Relaxed structures: R-3 Mo3Te4(01-12) on C2/m CuAl(001)

2 cells of Mo3Te4(01-12) on 6 of CuAl(001), with [20-2-1] along [010]; the film is strained by +2.2% and −2.7% in the plane and +1.0% along its normal. The learned potential PET-MAD placed the film on the substrate, for up to three pairs of terminations. DFT then relaxed up to 6 Å on each side of the interface, with the rest of the substrate held and the rest of the film rigid, and the same atoms of each slab alone.

The interface (90 Al, 90 Cu, 36 Mo and 48 Te atoms), relaxed in r2SCAN+rVV10:
264
Lattice="-12.1865 0 0 4.0622 -11.932 0 0 0 46.08" pbc="T T F"
Cu -8.132 -11.642 7.099
Cu -4.069 -11.642 7.099
Cu -0.007 -11.642 7.099
Al -6.1 -10.246 7.093
Al -2.038 -10.246 7.093
Al 2.024 -10.246 7.093
Cu -10.163 -5.676 7.099
Cu -6.101 -5.676 7.099
Cu -2.038 -5.676 7.099
Al -8.131 -4.28 7.093
Al -4.069 -4.28 7.093
Al -0.007 -4.28 7.093
Al -8.13 -7.05 7.239
Al -4.068 -7.05 7.239
Al -0.006 -7.05 7.239
Al -10.161 -1.084 7.239
Al -6.099 -1.084 7.239
Al -2.037 -1.084 7.239
Cu -8.129 -9.438 8.244
Cu -4.067 -9.438 8.244
Cu -0.005 -9.438 8.244
Cu -10.16 -3.472 8.244
Cu -6.098 -3.472 8.244
Cu -2.036 -3.472 8.244
Cu -6.098 -7.894 8.29
Cu -2.036 -7.894 8.29
Cu 2.026 -7.894 8.29
Cu -8.129 -1.928 8.29
Cu -4.067 -1.928 8.29
Cu -0.005 -1.928 8.29
Al -8.125 -11.746 9.586
Al -4.062 -11.746 9.586
Al 0 -11.746 9.586
Al -10.156 -5.78 9.586
Al -6.093 -5.78 9.586
Al -2.031 -5.78 9.586
Al -6.095 -9.725 9.831
Al -2.032 -9.725 9.831
Al 2.03 -9.725 9.831
Al -8.126 -3.759 9.831
Al -4.064 -3.759 9.831
Al -0.001 -3.759 9.831
Al -8.128 -7.752 10.077
Al -4.066 -7.752 10.077
Al -0.004 -7.752 10.077
Al -10.159 -1.786 10.077
Al -6.097 -1.786 10.077
Al -2.035 -1.786 10.077
Cu -6.095 -11.608 11.292
Cu -2.033 -11.608 11.292
Cu 2.029 -11.608 11.292
Cu -8.126 -9.999 11.325
Cu -4.064 -9.999 11.325
Cu -0.001 -9.999 11.325
Cu -8.126 -5.642 11.292
Cu -4.064 -5.642 11.292
Cu -0.002 -5.642 11.292
Cu -10.157 -4.033 11.325
Cu -6.095 -4.033 11.325
Cu -2.032 -4.033 11.325
Al -6.093 -9.248 12.632
Al -2.031 -9.248 12.632
Al 2.031 -9.248 12.632
Cu -8.124 -7.804 12.606
Cu -4.062 -7.804 12.606
Cu 0 -7.804 12.606
Al -6.093 -6.361 12.581
Al -2.031 -6.361 12.581
Al 2.031 -6.361 12.581
Al -8.124 -3.282 12.632
Al -4.062 -3.282 12.632
Al 0 -3.282 12.632
Cu -10.155 -1.838 12.606
Cu -6.093 -1.838 12.606
Cu -2.031 -1.838 12.606
Al -8.124 -0.395 12.581
Al -4.062 -0.395 12.581
Al 0 -0.395 12.581
Cu -6.093 -11.583 13.884
Cu -2.031 -11.583 13.884
Cu 2.031 -11.583 13.884
Cu -8.124 -5.617 13.884
Cu -4.062 -5.617 13.884
Cu 0 -5.617 13.884
Cu -8.124 -9.945 13.952
Cu -4.062 -9.945 13.952
Cu 0 -9.945 13.952
Cu -10.155 -3.979 13.952
Cu -6.093 -3.979 13.952
Cu -2.031 -3.979 13.952
Al -8.124 -7.863 15.196
Al -4.062 -7.863 15.196
Al 0 -7.863 15.196
Al -10.155 -1.897 15.196
Al -6.093 -1.897 15.196
Al -2.031 -1.897 15.196
Al -8.124 -11.819 15.411
Al -4.062 -11.819 15.411
Al 0 -11.819 15.411
Al -10.155 -5.853 15.411
Al -6.093 -5.853 15.411
Al -2.031 -5.853 15.411
Al -6.093 -9.809 15.627
Al -2.031 -9.809 15.627
Al 2.031 -9.809 15.627
Al -8.124 -3.844 15.627
Al -4.062 -3.844 15.627
Al 0 -3.844 15.627
Cu -6.093 -7.728 16.871
Cu -2.031 -7.728 16.871
Cu 2.031 -7.728 16.871
Cu -8.124 -6.09 16.939
Cu -4.062 -6.09 16.939
Cu 0 -6.09 16.939
Cu -8.124 -1.762 16.871
Cu -4.062 -1.762 16.871
Cu 0 -1.762 16.871
Cu -10.155 -0.124 16.939
Cu -6.093 -0.124 16.939
Cu -2.031 -0.124 16.939
Al -2.042 -5.33 18.127
Al -8.129 -11.283 18.172
Cu -2.032 -9.851 18.221
Cu 2.023 -9.862 18.223
Cu -6.079 -9.845 18.168
Al -8.125 -8.41 18.219
Al -0.012 -8.426 18.246
Al -6.087 -5.319 18.249
Cu -8.122 -3.895 18.249
Cu -0.005 -3.903 18.189
Al -10.15 -2.458 18.164
Al -6.077 -2.458 18.244
Al -2.031 -2.437 18.231
Al -4.05 -11.297 18.25
Al -0.01 -11.294 18.267
Al -4.057 -8.394 18.253
Al -10.155 -5.349 18.264
Cu -4.06 -3.884 18.253
Cu -8.083 -1.714 19.448
Cu 2.023 -7.697 19.495
Cu -6.098 -7.614 19.463
Cu 0.004 -6.106 19.529
Cu -8.123 -6.043 19.507
Cu 0.011 -1.76 19.535
Cu -4.064 -1.693 19.501
Cu -10.176 -0.082 19.466
Cu -2.038 -0.097 19.508
Cu -2.052 -7.687 19.6
Cu -4.075 -5.999 19.583
Cu -6.077 -0.119 19.561
Al -6.089 -9.878 20.67
Al 0.191 -3.982 20.718
Al -2.081 -9.942 20.779
Al 1.979 -9.964 20.858
Al -2.011 -5.586 20.867
Al -8.023 -3.997 20.906
Al -4.133 -3.854 20.935
Al -8.134 -11.755 20.995
Al -10.017 -1.91 20.967
Al -8.159 -7.803 21.1
Al -4.06 -11.879 21.18
Al -0.041 -7.796 21.244
Al -2.09 -1.76 21.197
Al 0 -11.872 21.317
Al -4.091 -7.669 21.287
Al -10.11 -5.932 21.286
Al -6.114 -5.91 21.348
Al -5.998 -1.763 21.365
Cu -4.28 -9.77 22.27
Cu 0.121 -2.075 22.264
Cu -8.191 -9.781 22.396
Cu 2.027 -8.14 22.45
Cu -9.981 -3.784 22.416
Cu -1.868 -3.725 22.429
Cu 0.102 -9.797 22.528
Cu -6.241 -8.198 22.475
Cu -8.107 -2.147 22.479
Cu -6.062 -3.801 22.594
Cu -2.021 -8.456 22.691
Cu -3.893 -2.17 22.84
Te -6.854 -11.907 23.467
Te -2.547 -6.071 23.533
Te 0.257 -4.18 24.001
Te -2.94 -10.437 24.221
Mo -4.632 -7.622 24.416
Mo -1.056 -1.542 24.539
Te -6.028 -5.223 24.849
Te 1.782 -11.064 25.104
Te -7.005 -8.801 25.336
Mo -10.745 -2.012 25.307
Mo -2.225 -8.003 25.448
Te -3.32 -2.747 25.606
Mo -7.805 -11.62 25.958
Mo -3.53 -5.672 26.009
Mo -4.433 -9.403 26.367
Mo -0.607 -3.345 26.464
Te -9.178 -0.286 26.763
Mo -5.574 -7.051 26.966
Te -0.921 -6.195 27.012
Te -10.091 -3.982 27.054
Mo -1.677 -1.005 27.116
Te -1.853 -10.025 27.171
Mo -3.128 -7.59 27.924
Mo -11.343 -1.589 27.876
Te 1.318 -8.523 28.442
Te -6.827 -2.554 28.426
Te -8.254 -11.027 28.555
Te -4.199 -5.161 28.57
Te -7.85 -6.424 28.763
Te -3.844 -0.481 28.835
Te -5.23 -8.986 28.936
Te -1.222 -2.924 29.077
Mo -0.756 -9.901 29.618
Mo -8.881 -3.935 29.618
Mo 1.73 -10.52 30.255
Mo -6.394 -4.554 30.255
Te -1.931 -7.558 30.575
Te -10.056 -1.592 30.575
Te -2.902 -11.306 30.665
Te 1.161 -5.34 30.665
Mo 0.719 -8.204 31.083
Mo -7.406 -2.238 31.083
Mo -8.438 -5.977 31.447
Mo -4.376 -0.011 31.447
Te -8.878 -8.845 31.866
Te -4.816 -2.878 31.866
Te -5.789 -6.625 31.954
Te -1.727 -0.659 31.954
Mo -1.324 -9.626 32.279
Mo -9.448 -3.66 32.279
Mo 1.16 -10.251 32.913
Mo -6.964 -4.285 32.913
Te -6.617 -11.2 33.342
Te -2.555 -5.234 33.342
Te -3.68 -9.104 33.745
Te 0.236 -7.753 33.708
Te 0.382 -3.138 33.745
Te -7.888 -1.787 33.708
Te -0.898 -11.617 34.103
Te -9.022 -5.651 34.103
Mo -4.616 -6.604 34.554
Mo -0.554 -0.638 34.554
Mo -2.113 -7.231 35.158
Mo -10.238 -1.265 35.158
Te 2.294 -10.242 35.535
Te -5.831 -4.276 35.535
Te -6.753 -8.043 35.653
Te -2.691 -2.077 35.653
Mo -7.181 -10.894 36.015
Mo -3.118 -4.928 36.015
Mo -4.074 -8.623 36.402
Mo -0.012 -2.657 36.402
Te -4.533 -11.494 36.776
Te -0.471 -5.528 36.776
Te -1.422 -9.134 36.998
Te -9.546 -3.168 36.998
Mo -5.164 -6.385 37.191
Mo -1.102 -0.419 37.191
Mo -2.694 -6.835 37.806
Mo -10.818 -0.869 37.806
Te -7.867 -10.446 38.652
Te -3.805 -4.48 38.652
Te -4.656 -8.289 39.072
Te -0.594 -2.323 39.072

The strained slab of R-3 Mo3Te4(01-12) alone (36 Mo and 48 Te atoms), relaxed in r2SCAN+rVV10:
84
Lattice="-12.1865 0 0 4.0622 -11.932 0 0 0 28.8" pbc="T T F"
Te -6.926 -11.756 6.595
Te -2.865 -5.79 6.595
Te -3.923 -9.424 6.913
Te 0.139 -3.458 6.914
Mo -4.945 -7.064 7.834
Mo -0.883 -1.098 7.834
Mo -2.458 -7.674 8.477
Mo -10.582 -1.708 8.477
Te 1.991 -10.752 8.621
Te -6.133 -4.786 8.62
Te -7.103 -8.467 8.844
Te -3.041 -2.501 8.845
Mo -7.529 -11.337 9.275
Mo -3.467 -5.372 9.275
Mo -4.497 -9.061 9.602
Mo -0.435 -3.095 9.602
Te -0.816 -6.029 9.916
Te -8.94 -0.063 9.916
Te -1.83 -9.745 10.109
Te -9.954 -3.779 10.109
Mo -5.496 -6.696 10.484
Mo -1.434 -0.73 10.484
Mo -2.988 -7.366 11.085
Mo -11.112 -1.4 11.085
Te 1.363 -8.397 11.572
Te -6.761 -2.431 11.572
Te -8.005 -10.865 11.906
Te -7.864 -6.277 11.946
Te -3.942 -4.899 11.906
Te -3.802 -0.311 11.946
Te -5.07 -8.771 12.232
Te -1.008 -2.805 12.232
Mo -0.695 -9.765 12.754
Mo -8.819 -3.799 12.754
Mo 1.791 -10.384 13.391
Mo -6.333 -4.418 13.391
Te -1.87 -7.422 13.711
Te -9.994 -1.456 13.711
Te -2.84 -11.169 13.801
Te 1.222 -5.203 13.801
Mo 0.78 -8.067 14.219
Mo -7.344 -2.101 14.219
Mo -0.253 -11.806 14.583
Mo -8.377 -5.84 14.583
Te -8.817 -8.708 15.002
Te -4.755 -2.742 15.002
Te -5.728 -6.488 15.09
Te -1.666 -0.522 15.09
Mo -1.263 -9.489 15.415
Mo -9.387 -3.523 15.415
Mo 1.222 -10.115 16.049
Mo -6.903 -4.149 16.049
Te -6.556 -11.063 16.478
Te -2.494 -5.098 16.478
Te 0.297 -7.616 16.844
Te -7.827 -1.65 16.844
Te -3.618 -8.967 16.881
Te 0.444 -3.001 16.881
Te -0.836 -11.48 17.239
Te -8.961 -5.514 17.239
Mo -4.555 -6.467 17.691
Mo -0.492 -0.501 17.691
Mo -2.052 -7.094 18.294
Mo -10.177 -1.128 18.294
Te 2.355 -10.105 18.671
Te -5.769 -4.139 18.671
Te -6.692 -7.906 18.789
Te -2.63 -1.94 18.789
Mo -7.119 -10.758 19.151
Mo -3.057 -4.792 19.151
Mo -4.013 -8.487 19.538
Mo 0.049 -2.521 19.538
Te -4.472 -11.357 19.912
Te -0.41 -5.392 19.912
Te -1.36 -8.998 20.134
Te -9.485 -3.032 20.134
Mo -5.103 -6.248 20.328
Mo -1.04 -0.282 20.328
Mo -2.633 -6.699 20.942
Mo -10.757 -0.733 20.942
Te -7.806 -10.31 21.788
Te -3.744 -4.344 21.788
Te -4.595 -8.152 22.209
Te -0.532 -2.187 22.209

The interface (90 Al, 90 Cu, 36 Mo and 48 Te atoms), relaxed in r2SCAN+rVV10:
264
Lattice="-12.1865 0 0 4.0622 -11.932 0 0 0 46.08" pbc="T T F"
Al -8.127 -11.887 7.087
Al -4.065 -11.887 7.087
Al -0.003 -11.887 7.087
Al -6.099 -9.642 7.096
Al -2.037 -9.642 7.096
Al 2.025 -9.642 7.096
Al -10.158 -5.921 7.087
Al -6.096 -5.921 7.087
Al -2.034 -5.921 7.087
Al -8.13 -3.676 7.096
Al -4.068 -3.676 7.096
Al -0.006 -3.676 7.096
Al -8.131 -7.795 7.452
Al -4.069 -7.795 7.452
Al -0.007 -7.795 7.452
Al -10.162 -1.829 7.452
Al -6.1 -1.829 7.452
Al -2.038 -1.829 7.452
Cu -6.095 -11.578 8.652
Cu -2.033 -11.578 8.652
Cu 2.03 -11.578 8.652
Cu -8.127 -9.969 8.688
Cu -4.065 -9.969 8.688
Cu -0.003 -9.969 8.688
Cu -8.126 -5.612 8.652
Cu -4.064 -5.612 8.652
Cu -0.002 -5.612 8.652
Cu -10.158 -4.003 8.688
Cu -6.096 -4.003 8.688
Cu -2.034 -4.003 8.688
Al -6.096 -9.224 9.998
Al -2.033 -9.224 9.998
Al 2.029 -9.224 9.998
Cu -8.129 -7.782 10.028
Cu -4.066 -7.782 10.028
Cu -0.004 -7.782 10.028
Al -6.095 -6.348 9.962
Al -2.033 -6.348 9.962
Al 2.03 -6.348 9.962
Al -8.127 -3.258 9.998
Al -4.064 -3.258 9.998
Al -0.002 -3.258 9.998
Cu -10.16 -1.816 10.028
Cu -6.097 -1.816 10.028
Cu -2.035 -1.816 10.028
Al -8.126 -0.382 9.962
Al -4.064 -0.382 9.962
Al -0.002 -0.382 9.962
Cu -6.095 -11.566 11.287
Cu -2.033 -11.566 11.287
Cu 2.029 -11.566 11.287
Cu -8.126 -9.953 11.311
Cu -4.064 -9.953 11.311
Cu -0.002 -9.953 11.311
Cu -8.126 -5.6 11.287
Cu -4.064 -5.6 11.287
Cu -0.002 -5.6 11.287
Cu -10.158 -3.987 11.311
Cu -6.095 -3.987 11.311
Cu -2.033 -3.987 11.311
Al -8.124 -7.863 12.558
Al -4.062 -7.863 12.558
Al 0 -7.863 12.558
Al -10.155 -1.897 12.558
Al -6.093 -1.897 12.558
Al -2.031 -1.897 12.558
Al -8.124 -11.819 12.774
Al -4.062 -11.819 12.774
Al 0 -11.819 12.774
Al -10.155 -5.853 12.774
Al -6.093 -5.853 12.774
Al -2.031 -5.853 12.774
Al -6.093 -9.809 12.989
Al -2.031 -9.809 12.989
Al 2.031 -9.809 12.989
Al -8.124 -3.844 12.989
Al -4.062 -3.844 12.989
Al 0 -3.844 12.989
Cu -6.093 -7.728 14.233
Cu -2.031 -7.728 14.233
Cu 2.031 -7.728 14.233
Cu -8.124 -1.762 14.233
Cu -4.062 -1.762 14.233
Cu 0 -1.762 14.233
Cu -8.124 -6.09 14.301
Cu -4.062 -6.09 14.301
Cu 0 -6.09 14.301
Cu -10.155 -0.124 14.301
Cu -6.093 -0.124 14.301
Cu -2.031 -0.124 14.301
Al -8.124 -11.312 15.605
Al -4.062 -11.312 15.605
Al 0 -11.312 15.605
Cu -6.093 -9.868 15.579
Cu -2.031 -9.868 15.579
Cu 2.031 -9.868 15.579
Al -8.124 -8.424 15.553
Al -4.062 -8.424 15.553
Al 0 -8.424 15.553
Al -10.155 -5.346 15.605
Al -6.093 -5.346 15.605
Al -2.031 -5.346 15.605
Cu -8.124 -3.902 15.579
Cu -4.062 -3.902 15.579
Cu 0 -3.902 15.579
Al -10.155 -2.458 15.553
Al -6.093 -2.458 15.553
Al -2.031 -2.458 15.553
Cu -6.093 -7.68 16.857
Cu -2.031 -7.68 16.857
Cu 2.031 -7.68 16.857
Cu -8.124 -6.043 16.924
Cu -4.062 -6.043 16.924
Cu 0 -6.043 16.924
Cu -8.124 -1.714 16.857
Cu -4.062 -1.714 16.857
Cu 0 -1.714 16.857
Cu -10.155 -0.077 16.924
Cu -6.093 -0.077 16.924
Cu -2.031 -0.077 16.924
Al 2.024 -9.901 18.128
Al -4.079 -3.961 18.146
Al -6.087 -9.918 18.179
Al -2.043 -9.941 18.166
Al -8.141 -3.961 18.208
Al 0.032 -3.99 18.197
Al -2.016 -1.986 18.347
Al -8.127 -7.881 18.414
Al -4.101 -7.889 18.433
Al -0.004 -7.888 18.402
Al -10.13 -1.91 18.446
Al -6.112 -1.909 18.425
Al -8.139 -11.874 18.554
Al -4.062 -11.868 18.598
Al 0.032 -11.865 18.565
Al -10.153 -5.906 18.619
Al -6.115 -5.889 18.568
Al -2.03 -5.904 18.574
Cu -8.118 -9.809 19.754
Cu -4.065 -9.802 19.834
Cu -0.041 -9.788 19.806
Cu -2.058 -8.147 19.825
Cu -1.978 -3.842 19.843
Cu 0.05 -2.187 19.839
Cu 2.015 -8.141 19.913
Cu -10.166 -3.815 19.891
Cu -6.117 -3.798 19.851
Cu -8.13 -2.16 19.922
Cu -4.06 -2.209 19.858
Cu -6.144 -8.183 20.009
Al 2.008 -10.565 20.938
Cu -6.101 -5.953 21.046
Al -4.032 -4.584 21.005
Al -6.105 -10.547 21.137
Cu -2.045 -6.011 21.142
Al -1.963 -1.467 21.077
Cu -12.159 -0.04 21.108
Cu -4.12 -0.036 21.061
Al -2.07 -10.521 21.22
Al -0.048 -7.406 21.233
Cu 2.027 -5.952 21.21
Cu -8.153 -0.023 21.18
Al -4.079 -7.472 21.313
Al -8.184 -7.341 21.323
Al 0.027 -4.535 21.309
Al -8.148 -4.398 21.263
Al -6.146 -1.443 21.341
Al -10.088 -1.527 21.459
Cu -8.303 -9.632 22.159
Cu -0.023 -9.712 22.333
Cu -4.065 -9.719 22.419
Cu -2.042 -8.309 22.391
Cu -5.972 -3.677 22.411
Cu -1.967 -3.717 22.368
Cu -0.005 -2.298 22.414
Cu -3.962 -2.195 22.359
Cu 1.89 -8.233 22.472
Cu -6.122 -8.391 22.601
Cu -10.137 -3.758 22.634
Cu -8.019 -2.307 22.759
Te 1.111 -11.921 23.523
Te -6.578 -6.079 23.642
Te -3.816 -4.251 24.032
Te -7.123 -10.419 24.176
Mo -8.655 -7.773 24.431
Mo -5.173 -1.623 24.62
Te -10.106 -5.39 24.797
Te -2.341 -11.171 25.253
Mo -2.651 -2.067 25.322
Te 1.106 -8.891 25.368
Mo -6.288 -8.098 25.475
Te -7.401 -2.858 25.699
Mo 0.258 -11.712 26.047
Mo -7.63 -5.772 26.053
Mo -8.527 -9.495 26.418
Mo -4.69 -3.441 26.514
Te -1.085 -0.374 26.803
Mo -9.664 -7.145 26.996
Te -5.006 -6.291 27.06
Te -1.978 -4.061 27.059
Te -5.944 -10.144 27.18
Mo -5.771 -1.121 27.208
Mo -3.234 -1.696 27.922
Mo -7.21 -7.702 27.952
Te -2.787 -8.638 28.476
Te -10.929 -2.665 28.461
Te -0.145 -11.145 28.646
Te -8.292 -5.28 28.623
Te 0.227 -6.529 28.789
Te -7.963 -0.594 28.875
Te 2.859 -9.069 28.981
Te -5.284 -3.049 29.137
Mo -4.862 -10.014 29.65
Mo -0.8 -4.048 29.65
Mo -2.376 -10.633 30.287
Mo -10.5 -4.667 30.287
Te -6.037 -7.671 30.608
Te -1.975 -1.705 30.608
Te -7.008 -11.418 30.698
Te -2.945 -5.452 30.698
Mo -3.387 -8.316 31.116
Mo 0.675 -2.35 31.116
Mo -0.358 -6.089 31.48
Mo -8.482 -0.123 31.48
Te -0.798 -8.957 31.899
Te -8.922 -2.991 31.899
Te 2.291 -6.737 31.986
Te -5.833 -0.771 31.986
Mo -5.43 -9.739 32.312
Mo -1.367 -3.773 32.312
Mo -2.946 -10.364 32.946
Mo 1.117 -4.398 32.946
Te 1.463 -11.313 33.375
Te -6.661 -5.347 33.375
Te -3.87 -7.865 33.741
Te 0.192 -1.899 33.741
Te -7.786 -9.216 33.777
Te -3.724 -3.25 33.777
Te -5.004 -11.729 34.136
Te -0.942 -5.763 34.136
Mo -8.722 -6.716 34.587
Mo -4.66 -0.75 34.587
Mo -6.219 -7.343 35.19
Mo -2.157 -1.377 35.19
Te -1.812 -10.354 35.568
Te -9.937 -4.388 35.568
Te 1.327 -8.155 35.686
Te -6.797 -2.189 35.686
Mo 0.9 -11.007 36.048
Mo -7.224 -5.041 36.048
Mo -8.18 -8.736 36.435
Mo -4.118 -2.77 36.435
Te 3.547 -11.607 36.809
Te -4.577 -5.641 36.809
Te -5.528 -9.247 37.031
Te -1.465 -3.281 37.031
Mo -9.27 -6.498 37.224
Mo -5.208 -0.532 37.224
Mo -6.8 -6.948 37.838
Mo -2.738 -0.982 37.838
Te 0.213 -10.559 38.685
Te -7.911 -4.593 38.685
Te -8.762 -8.402 39.105
Te -4.7 -2.436 39.105
